Relaxed structures: CdBr2 on GaS

In the stack, the two sheets are strained by up to about 3% to share a cell.

The stack (Br6Cd3Ga8S8), relaxed in r2SCAN+rVV10:
25
Lattice="7.0258 0 0 -3.5129 6.0845 0 0 0 25.2796" pbc="T T F"
S 0 2.028 6.978
S 3.513 2.029 6.977
S -1.756 5.071 6.979
S 1.757 5.07 6.978
Ga 0 0 8.081
Ga 3.514 0.001 8.081
Ga -1.757 3.042 8.081
Ga 1.757 3.041 8.081
Ga -0.001 0.001 10.514
Ga 3.516 0.003 10.514
Ga 1.757 3.039 10.517
Ga 5.268 3.042 10.516
S -0.004 2.028 11.622
S 3.514 2.029 11.627
S -1.754 5.076 11.613
S 1.758 5.065 11.618
Br 4.993 0.176 15.154
Br 1.486 2.199 15.151
Br -2.033 4.219 15.16
Cd 0.306 0.17 16.702
Cd 3.82 2.198 16.702
Cd 0.307 4.225 16.702
Br 2.653 0.17 18.248
Br -0.858 2.198 18.249
Br 2.652 4.227 18.248
